Relaxed structures: Pbam Bi2Al4O9(100) on I-42d CuInSe2(110)

2 cells of Bi2Al4O9(100) on 2 of CuInSe2(110), with [010] along [1-10]; the film is strained by +2.3% and +1.0% in the plane and −1.1% along its normal. The learned potential PET-MAD placed the film on the substrate, for up to three pairs of terminations. DFT then relaxed up to 6 Å on each side of the interface, with the rest of the substrate held and the rest of the film rigid, and the same atoms of each slab alone.

The interface (40 Al, 20 Bi, 22 Cu, 22 In, 90 O and 44 Se atoms), relaxed in r2SCAN+rVV10:
238
Lattice="4.7131 6.689 0 -9.4933 6.689 0 0 0 56" pbc="T T F"
Se -6.941 7.616 6.985
Se 0.162 7.616 6.985
Se -2.388 4.078 7.152
Se -4.778 10.767 7.152
In -9.012 6.515 7.856
In -1.908 6.515 7.856
Cu -6.826 9.763 7.873
Cu 0.277 9.763 7.873
Cu -6.184 6.815 9.094
Cu 0.919 6.815 9.094
Se -5.91 4.343 9.197
Se 1.193 4.343 9.197
In -1.187 3.265 9.299
In -3.577 9.954 9.299
Se -3.761 7.378 9.429
Se 3.342 7.378 9.429
Se -7.209 7.451 11.198
Se -0.106 7.451 11.198
In -4.744 3.377 11.321
In 2.359 3.377 11.321
Cu -2.399 6.683 11.305
Cu 4.705 6.683 11.305
Se -2.302 4.273 11.455
Se -4.692 10.962 11.455
Se -1.115 0.937 13.246
Se -3.506 7.626 13.246
Cu -1.195 3.345 13.369
In -5.942 6.689 13.369
In 1.161 6.689 13.369
Cu -3.585 10.034 13.369
Se 1.099 4.08 13.493
Se -1.291 10.769 13.493
Se -2.453 4.08 15.291
Se -4.843 10.769 15.291
In 0 0 15.415
Cu -4.747 3.344 15.415
Cu 2.357 3.344 15.415
In -2.39 6.689 15.415
Se -7.057 7.626 15.538
Se 0.046 7.626 15.538
Se -5.862 4.282 17.337
Se 1.241 4.282 17.337
In -1.195 3.345 17.46
Cu -5.942 6.689 17.46
Cu 1.161 6.689 17.46
In -3.585 10.034 17.46
Se -3.648 7.424 17.584
Se 3.455 7.424 17.584
Se -7.199 7.424 19.383
Se -0.096 7.424 19.383
Cu 0 0 19.506
In -4.747 3.344 19.506
In 2.357 3.344 19.506
Cu -2.39 6.689 19.506
Se -2.31 4.282 19.63
Se -4.701 10.971 19.63
Se -1.115 0.937 21.428
Se -3.506 7.626 21.428
Cu -1.195 3.345 21.552
In -5.942 6.689 21.552
In 1.161 6.689 21.552
Cu -3.585 10.034 21.552
Se 1.099 4.08 21.675
Se -1.291 10.769 21.675
Se -4.911 10.817 23.393
Se -2.484 4.037 23.476
In -2.32 6.624 23.523
Se 0.045 7.708 23.644
Cu 2.301 3.315 23.698
Cu -4.832 3.466 23.737
In 4.586 6.741 23.675
Se -7.123 7.573 23.745
In -3.321 10.194 25.363
Se 1.022 4.338 25.503
Cu 1.258 6.801 25.505
Se -3.718 7.548 25.507
In -1.439 3.334 25.78
Se -5.675 4.339 25.81
Cu -6.069 6.767 25.806
Se 3.508 7.441 25.934
In -6.716 9.398 26.557
Cu -2.293 6.427 27.008
Se -0.201 7.483 27.311
Se -4.777 11.007 27.387
Se -2.36 4.334 28.032
Se -6.564 7.369 28.099
In 0.03 9.821 28.46
Bi 1.562 5.702 28.813
Bi -3.306 8.781 28.837
Cu -8.303 6.201 28.878
O -1.841 10.154 29.648
O 2.595 7.073 30.041
O 0.357 8.86 30.311
O 2.498 4.44 30.421
O 0.193 6.039 30.403
O -4.524 9.45 30.427
O -4.433 12.17 30.356
O -2.302 7.716 30.454
Al -1.402 6.35 31.022
Al -6.166 9.728 31.002
Al 3.528 5.938 31.203
Al 1.22 7.575 31.245
Al -1.18 9.183 31.219
Al -3.701 10.929 31.414
O -2.334 5.034 31.545
O -7.049 8.381 31.54
O -0.232 0.42 32.329
O -4.974 3.765 32.295
O -0.596 7.521 32.294
O -2.702 9.604 32.267
O -5.342 10.817 32.347
O -2.677 2.133 32.357
O -7.428 5.487 32.352
O 2.026 6.218 32.38
Al -3.186 3.838 32.475
Al -7.94 7.206 32.473
Bi 0.757 4.396 32.601
Bi -4.008 7.719 32.61
Bi -1.612 11.07 33.826
Bi 3.109 7.731 33.855
O -0.362 2.822 34.036
O -5.103 6.167 34.023
Al -0.841 7.168 34.048
O -2.852 4.343 34.131
O -7.584 7.691 34.127
Al -5.61 10.493 34.093
O 2.106 3.804 34.203
O -0.267 5.482 34.19
O -2.631 7.16 34.179
O -4.994 8.818 34.213
Al 1.183 2.38 35.149
Al -1.293 4.129 35.145
Al -3.564 5.725 35.149
Al -6.04 7.474 35.145
O -0.074 8.272 35.147
O -4.82 11.616 35.147
O 0.159 1.036 36.103
O -2.221 2.72 36.107
O -4.587 4.38 36.103
O -6.968 6.064 36.107
O 0.263 3.699 36.245
O -2.02 5.503 36.194
O -4.483 7.044 36.245
O -6.766 8.847 36.194
Al 0.696 9.368 36.266
Al -4.051 12.713 36.266
Bi 1.502 5.477 36.42
Bi -3.245 8.822 36.42
Bi -0.855 2.132 37.68
Bi -5.601 5.476 37.68
Al -1.66 6.024 37.834
Al -6.407 9.368 37.834
O 2.619 7.043 37.854
O 0.338 8.848 37.906
O -2.127 10.387 37.854
O -4.409 12.193 37.906
O 2.517 4.381 37.995
O 0.136 6.065 37.994
O -2.229 7.725 37.995
O -4.611 9.409 37.994
O -2.431 4.928 38.951
Al 3.54 5.725 38.951
Al 1.064 7.475 38.955
O -7.178 8.273 38.951
Al -1.207 9.07 38.951
Al -3.682 10.819 38.955
O -0.248 0.448 39.911
O -2.628 2.129 39.91
O -4.995 3.792 39.911
O -7.375 5.474 39.91
O -0.483 7.694 39.997
O -5.23 11.038 39.997
Al -3.198 3.831 40.071
O 1.982 6.153 40.052
Al -7.945 7.176 40.071
O -2.764 9.498 40.052
Bi 0.743 4.379 40.223
Bi -4.004 7.723 40.223
Bi 3.1 7.723 41.487
Bi -1.647 11.068 41.487
Al -0.842 7.175 41.637
Al -5.589 10.52 41.637
O -0.374 2.81 41.658
O -2.839 4.35 41.711
O -5.121 6.154 41.658
O -7.586 7.695 41.711
O 2.109 3.792 41.798
O -0.273 5.474 41.798
O -2.638 7.136 41.798
O -5.02 8.818 41.798
Al 1.183 2.38 42.758
Al -1.293 4.129 42.755
Al -3.564 5.725 42.758
Al -6.04 7.474 42.755
O -0.074 8.272 42.756
O -4.82 11.616 42.756
O 0.143 1.024 43.697
O -2.224 2.692 43.698
O -4.604 4.369 43.697
O -6.971 6.037 43.698
O -2.025 5.499 43.778
O -6.772 8.844 43.778
O 0.248 3.682 43.859
O -4.499 7.027 43.859
Al 0.705 9.376 43.855
Al -4.042 12.72 43.855
Bi 1.494 5.454 44.051
Bi -3.252 8.799 44.051
Bi -0.869 2.102 45.274
Bi -5.616 5.447 45.274
Al -1.697 5.963 45.445
Al -6.444 9.307 45.445
O 2.531 4.332 45.554
O 0.091 6.053 45.558
O 2.565 6.973 45.586
O -2.216 7.677 45.554
O 0.488 9.071 45.615
O -4.656 9.398 45.558
O -2.182 10.317 45.586
O -4.259 12.416 45.615
O -2.542 4.764 46.375
O -7.289 8.109 46.375
Al 3.357 5.534 46.675
Al 0.947 7.231 46.681
Al -1.389 8.878 46.675
Al -3.799 10.575 46.681
Al -3.469 3.449 46.922
Al -8.216 6.793 46.922
O -0.439 7.75 47.613
O -5.186 11.094 47.613
O -0.236 0.544 47.665
O -2.553 2.165 47.665
O -4.982 3.889 47.665
O -7.3 5.51 47.665
O 1.977 6.129 47.838
O -2.77 9.474 47.838
Bi 2.951 7.517 49.002
Bi -1.795 10.861 49.002

The strained slab of Pbam Bi2Al4O9(100) alone (40 Al, 20 Bi and 90 O atoms), relaxed in r2SCAN+rVV10:
150
Lattice="4.7131 6.689 0 -9.4933 6.689 0 0 0 33.6" pbc="T T F"
Bi 1.559 5.68 6.749
Bi -3.188 9.024 6.749
O -0.094 5.773 7.902
O 2.49 7.117 7.901
O -4.836 9.122 7.908
O -2.255 10.463 7.897
O 0.228 8.806 8.139
O -4.52 12.151 8.138
O 2.446 4.462 8.173
O -2.299 7.807 8.173
Al -1.426 6.415 8.805
Al -6.173 9.76 8.806
Al 3.561 6.017 9.011
Al -1.185 9.364 9.008
Al 1.197 7.753 9.137
Al -3.55 11.097 9.134
O -2.487 5.222 9.405
O -7.231 8.565 9.405
O -0.546 7.367 10.122
O -5.296 10.717 10.121
O -0.253 0.452 10.186
O -2.654 2.241 10.207
O -5.001 3.797 10.185
O -7.4 5.585 10.204
O 2.008 6.257 10.167
O -2.738 9.603 10.165
Al -3.218 3.942 10.319
Al -7.964 7.286 10.319
Bi 0.755 4.417 10.48
Bi -3.991 7.761 10.479
Bi 3.088 7.765 11.703
Bi -1.66 11.11 11.702
O -0.355 2.826 11.886
O -5.101 6.172 11.885
Al -0.835 7.149 11.895
Al -5.582 10.495 11.894
O 2.124 3.823 12.035
O -2.838 4.363 11.982
O -2.622 7.169 12.035
O -7.585 7.707 11.982
O -0.246 5.473 12.091
O -4.993 8.818 12.09
Al 1.181 2.382 12.999
Al -1.295 4.131 12.996
Al -3.565 5.727 12.999
Al -6.042 7.476 12.996
O -0.075 8.274 12.998
O -4.822 11.618 12.998
O 0.158 1.038 13.953
O -2.222 2.722 13.957
O -4.589 4.382 13.953
O -2.021 5.505 14.044
O -6.969 6.066 13.957
O -6.768 8.849 14.044
O 0.262 3.701 14.095
O -4.485 7.046 14.095
Al 0.694 9.37 14.116
Al -4.053 12.714 14.116
Bi 1.5 5.479 14.27
Bi -3.246 8.824 14.27
Bi -0.856 2.134 15.53
Bi -5.603 5.478 15.53
Al -1.662 6.026 15.684
O 2.618 7.045 15.704
Al -6.408 9.37 15.684
O -2.129 10.389 15.704
O 2.516 4.383 15.845
O 0.135 6.067 15.844
O -2.231 7.727 15.845
O 0.336 8.85 15.756
O -4.612 9.411 15.844
O -4.41 12.195 15.756
O -2.432 4.93 16.802
Al 3.538 5.727 16.801
Al 1.063 7.477 16.805
O -7.179 8.275 16.802
Al -1.208 9.072 16.801
Al -3.684 10.821 16.805
O -0.249 0.45 17.761
O -2.63 2.131 17.761
O -4.996 3.794 17.761
O -7.376 5.476 17.761
O -0.485 7.695 17.847
O -5.231 11.04 17.847
Al -3.2 3.833 17.921
O 1.981 6.155 17.902
Al -7.946 7.177 17.921
O -2.766 9.499 17.902
Bi 0.741 4.381 18.073
Bi -4.006 7.725 18.073
Bi 3.099 7.725 19.337
Bi -1.648 11.069 19.337
O -0.376 2.812 19.509
O -5.122 6.156 19.509
Al -0.844 7.177 19.487
Al -5.59 10.522 19.487
O 2.107 3.794 19.649
O -2.841 4.352 19.561
O -0.274 5.476 19.648
O -2.639 7.138 19.649
O -7.587 7.697 19.561
O -5.021 8.82 19.648
Al 1.181 2.382 20.608
Al -1.295 4.131 20.605
Al -3.565 5.727 20.608
Al -6.042 7.476 20.605
O -0.075 8.274 20.607
O -4.822 11.618 20.607
O 0.141 1.026 21.547
O -2.226 2.694 21.548
O -4.605 4.37 21.547
O -6.973 6.039 21.548
O -2.026 5.501 21.628
O -6.773 8.845 21.628
O 0.246 3.684 21.709
O -4.5 7.029 21.709
Al 0.703 9.377 21.705
Al -4.043 12.722 21.705
Bi 1.493 5.456 21.901
Bi -3.254 8.8 21.901
Bi -0.871 2.104 23.125
Bi -5.617 5.449 23.125
Al -1.699 5.965 23.296
Al -6.445 9.309 23.296
O 2.53 4.334 23.405
O 0.089 6.055 23.408
O 2.563 6.975 23.436
O -2.217 7.678 23.405
O -4.657 9.399 23.408
O -2.183 10.319 23.436
O 0.486 9.073 23.465
O -4.26 12.418 23.465
O -2.544 4.766 24.225
O -7.29 8.111 24.225
Al 3.356 5.536 24.525
Al 0.946 7.233 24.531
Al -1.391 8.88 24.525
Al -3.801 10.577 24.531
Al -3.47 3.451 24.773
Al -8.217 6.795 24.773
O -0.237 0.546 25.515
O -2.555 2.167 25.515
O -4.984 3.891 25.515
O -7.301 5.512 25.515
O -0.44 7.752 25.463
O -5.187 11.096 25.463
O 1.975 6.131 25.689
O -2.771 9.476 25.689
Bi 2.95 7.519 26.852
Bi -1.797 10.863 26.852
